Relaxed crystal structures

MnCuAs (P4/nmm), relaxed in r2SCAN+rVV10:
{"group": "P4/nmm", "origin": 2, "cell": {"a": 3.869, "c": 5.935}, "sites": [["Cu", "2c", 0.25, 0.25, 0.3182], ["Mn", "2a", 0.75, 0.25, 0], ["As", "2c", 0.25, 0.25, 0.7253]]}

LiMnAs (F-43m), relaxed in r2SCAN+rVV10:
{"group": "F-43m", "cell": {"a": 5.976}, "sites": [["Li", "4b", 0.5, 0.5, 0.5], ["Mn", "4a", 0, 0, 0], ["As", "4c", 0.25, 0.25, 0.25]]}
